Relaxed structures: Mg2CdZn2Se5

A uniaxial stress strained Mg2CdZn2Se5 along [100]. Positive strain is tensile. Indices refer to the conventional cell of the ordered crystal (I-4m2). The atoms and the rest of the lattice relaxed, so that the only stress is the imposed one.

Mg2CdZn2Se5 (I-4m2), relaxed in HSE06 (VASP):
{"group": "I-4m2", "cell": {"a": 4.153, "c": 29.552}, "sites": [["Cd", "2a", 0, 0, 0], ["Mg", "4e", 0, 0, 0.3941], ["Se", "2c", 0, 0.5, 0.25], ["Se", "4f", 0, 0.5, 0.0553], ["Se", "4f", 0, 0.5, 0.6569], ["Zn", "4e", 0, 0, 0.2035]]}

Mg2CdZn2Se5 (I-4m2), +1.2% uniaxial strain along [100], relaxed in HSE06 (VASP):
{"group": "Imm2", "cell": {"a": 4.154, "b": 4.203, "c": 29.321}, "sites": [["Cd", "2b", 0, 0.5, 0.9997], ["Mg", "2b", 0, 0.5, 0.3938], ["Mg", "2b", 0, 0.5, 0.6057], ["Se", "2a", 0, 0, 0.1571], ["Se", "2a", 0, 0, 0.3433], ["Se", "2a", 0, 0, 0.5555], ["Se", "2a", 0, 0, 0.7502], ["Se", "2a", 0, 0, 0.9449], ["Zn", "2b", 0, 0.5, 0.2033], ["Zn", "2b", 0, 0.5, 0.7963]]}

Mg2CdZn2Se5 (I-4m2), +1.2% uniaxial strain along [100], relaxed in PBEsol (VASP):
{"group": "Imm2", "cell": {"a": 4.125, "b": 4.173, "c": 29.143}, "sites": [["Cd", "2b", 0, 0.5, 0.9997], ["Mg", "2b", 0, 0.5, 0.3934], ["Mg", "2b", 0, 0.5, 0.6061], ["Se", "2a", 0, 0, 0.1583], ["Se", "2a", 0, 0, 0.3422], ["Se", "2a", 0, 0, 0.5553], ["Se", "2a", 0, 0, 0.7502], ["Se", "2a", 0, 0, 0.9451], ["Zn", "2b", 0, 0.5, 0.2038], ["Zn", "2b", 0, 0.5, 0.7958]]}

Mg2CdZn2Se5 (I-4m2), +1.2% uniaxial strain along [100], relaxed in r2SCAN (VASP):
{"group": "Imm2", "cell": {"a": 4.141, "b": 4.189, "c": 29.24}, "sites": [["Cd", "2b", 0, 0.5, 0.9998], ["Mg", "2b", 0, 0.5, 0.3934], ["Mg", "2b", 0, 0.5, 0.6062], ["Se", "2a", 0, 0, 0.1578], ["Se", "2a", 0, 0, 0.3426], ["Se", "2a", 0, 0, 0.5559], ["Se", "2a", 0, 0, 0.7502], ["Se", "2a", 0, 0, 0.9445], ["Zn", "2b", 0, 0.5, 0.2037], ["Zn", "2b", 0, 0.5, 0.7959]]}

Mg2CdZn2Se5 (I-4m2), +2.4% uniaxial strain along [100], relaxed in HSE06 (VASP):
{"group": "Imm2", "cell": {"a": 4.155, "b": 4.253, "c": 29.082}, "sites": [["Cd", "2b", 0, 0.5, 0.9995], ["Mg", "2b", 0, 0.5, 0.3936], ["Mg", "2b", 0, 0.5, 0.6056], ["Se", "2a", 0, 0, 0.1574], ["Se", "2a", 0, 0, 0.3435], ["Se", "2a", 0, 0, 0.5558], ["Se", "2a", 0, 0, 0.7504], ["Se", "2a", 0, 0, 0.945], ["Zn", "2b", 0, 0.5, 0.2032], ["Zn", "2b", 0, 0.5, 0.7961]]}

Mg2CdZn2Se5 (I-4m2), +2.4% uniaxial strain along [100], relaxed in PBEsol (VASP):
{"group": "Imm2", "cell": {"a": 4.127, "b": 4.223, "c": 28.895}, "sites": [["Cd", "2b", 0, 0.5, 0.9995], ["Mg", "2b", 0, 0.5, 0.3932], ["Mg", "2b", 0, 0.5, 0.6059], ["Se", "2a", 0, 0, 0.1585], ["Se", "2a", 0, 0, 0.3424], ["Se", "2a", 0, 0, 0.5556], ["Se", "2a", 0, 0, 0.7504], ["Se", "2a", 0, 0, 0.9453], ["Zn", "2b", 0, 0.5, 0.2037], ["Zn", "2b", 0, 0.5, 0.7956]]}

Mg2CdZn2Se5 (I-4m2), +2.4% uniaxial strain along [100], relaxed in r2SCAN (VASP):
{"group": "Imm2", "cell": {"a": 4.143, "b": 4.239, "c": 28.998}, "sites": [["Cd", "2b", 0, 0.5, 0.9994], ["Mg", "2b", 0, 0.5, 0.3931], ["Mg", "2b", 0, 0.5, 0.606], ["Se", "2a", 0, 0, 0.158], ["Se", "2a", 0, 0, 0.3428], ["Se", "2a", 0, 0, 0.5561], ["Se", "2a", 0, 0, 0.7504], ["Se", "2a", 0, 0, 0.9446], ["Zn", "2b", 0, 0.5, 0.2036], ["Zn", "2b", 0, 0.5, 0.7958]]}

Mg2CdZn2Se5 (I-4m2), +3.6% uniaxial strain along [100], relaxed in HSE06 (VASP):
{"group": "Imm2", "cell": {"a": 4.156, "b": 4.303, "c": 28.841}, "sites": [["Cd", "2b", 0, 0.5, 0.9992], ["Mg", "2b", 0, 0.5, 0.3933], ["Mg", "2b", 0, 0.5, 0.6054], ["Se", "2a", 0, 0, 0.1576], ["Se", "2a", 0, 0, 0.3437], ["Se", "2a", 0, 0, 0.5561], ["Se", "2a", 0, 0, 0.7506], ["Se", "2a", 0, 0, 0.9452], ["Zn", "2b", 0, 0.5, 0.203], ["Zn", "2b", 0, 0.5, 0.796]]}

Mg2CdZn2Se5 (I-4m2), +3.6% uniaxial strain along [100], relaxed in PBEsol (VASP):
{"group": "Imm2", "cell": {"a": 4.129, "b": 4.272, "c": 28.639}, "sites": [["Cd", "2b", 0, 0.5, 0.9992], ["Mg", "2b", 0, 0.5, 0.3929], ["Mg", "2b", 0, 0.5, 0.6058], ["Se", "2a", 0, 0, 0.1587], ["Se", "2a", 0, 0, 0.3426], ["Se", "2a", 0, 0, 0.5559], ["Se", "2a", 0, 0, 0.7506], ["Se", "2a", 0, 0, 0.9455], ["Zn", "2b", 0, 0.5, 0.2035], ["Zn", "2b", 0, 0.5, 0.7954]]}

Mg2CdZn2Se5 (I-4m2), +3.6% uniaxial strain along [100], relaxed in r2SCAN (VASP):
{"group": "Imm2", "cell": {"a": 4.145, "b": 4.289, "c": 28.749}, "sites": [["Cd", "2a", 0, 0, 0.9992], ["Mg", "2a", 0, 0, 0.3928], ["Mg", "2a", 0, 0, 0.6058], ["Se", "2b", 0, 0.5, 0.1583], ["Se", "2b", 0, 0.5, 0.343], ["Se", "2b", 0, 0.5, 0.5563], ["Se", "2b", 0, 0.5, 0.7507], ["Se", "2b", 0, 0.5, 0.9447], ["Zn", "2a", 0, 0, 0.2035], ["Zn", "2a", 0, 0, 0.7956]]}

Mg2CdZn2Se5 (I-4m2), +3.6% uniaxial strain along [100], other dimensions held, relaxed in HSE06 (VASP):
{"group": "Imm2", "cell": {"a": 4.153, "b": 4.303, "c": 29.552}, "sites": [["Cd", "2a", 0, 0, 0.9993], ["Mg", "2a", 0, 0, 0.3935], ["Mg", "2a", 0, 0, 0.6053], ["Se", "2b", 0, 0.5, 0.1575], ["Se", "2b", 0, 0.5, 0.3436], ["Se", "2b", 0, 0.5, 0.5558], ["Se", "2b", 0, 0.5, 0.7506], ["Se", "2b", 0, 0.5, 0.9453], ["Zn", "2a", 0, 0, 0.2031], ["Zn", "2a", 0, 0, 0.796]]}

Mg2CdZn2Se5 (I-4m2), +3.6% uniaxial strain along [100], other dimensions held, relaxed in PBEsol (VASP):
{"group": "Imm2", "cell": {"a": 4.124, "b": 4.272, "c": 29.383}, "sites": [["Cd", "2a", 0, 0, 0.9992], ["Mg", "2a", 0, 0, 0.3931], ["Mg", "2a", 0, 0, 0.6057], ["Se", "2b", 0, 0.5, 0.1587], ["Se", "2b", 0, 0.5, 0.3426], ["Se", "2b", 0, 0.5, 0.5556], ["Se", "2b", 0, 0.5, 0.7506], ["Se", "2b", 0, 0.5, 0.9457], ["Zn", "2a", 0, 0, 0.2035], ["Zn", "2a", 0, 0, 0.7955]]}

Mg2CdZn2Se5 (I-4m2), +3.6% uniaxial strain along [100], other dimensions held, relaxed in r2SCAN (VASP):
{"group": "Imm2", "cell": {"a": 4.14, "b": 4.289, "c": 29.478}, "sites": [["Cd", "2b", 0, 0.5, 0.9993], ["Mg", "2b", 0, 0.5, 0.393], ["Mg", "2b", 0, 0.5, 0.6058], ["Se", "2a", 0, 0, 0.1582], ["Se", "2a", 0, 0, 0.343], ["Se", "2a", 0, 0, 0.5562], ["Se", "2a", 0, 0, 0.7505], ["Se", "2a", 0, 0, 0.945], ["Zn", "2b", 0, 0.5, 0.2034], ["Zn", "2b", 0, 0.5, 0.7955]]}
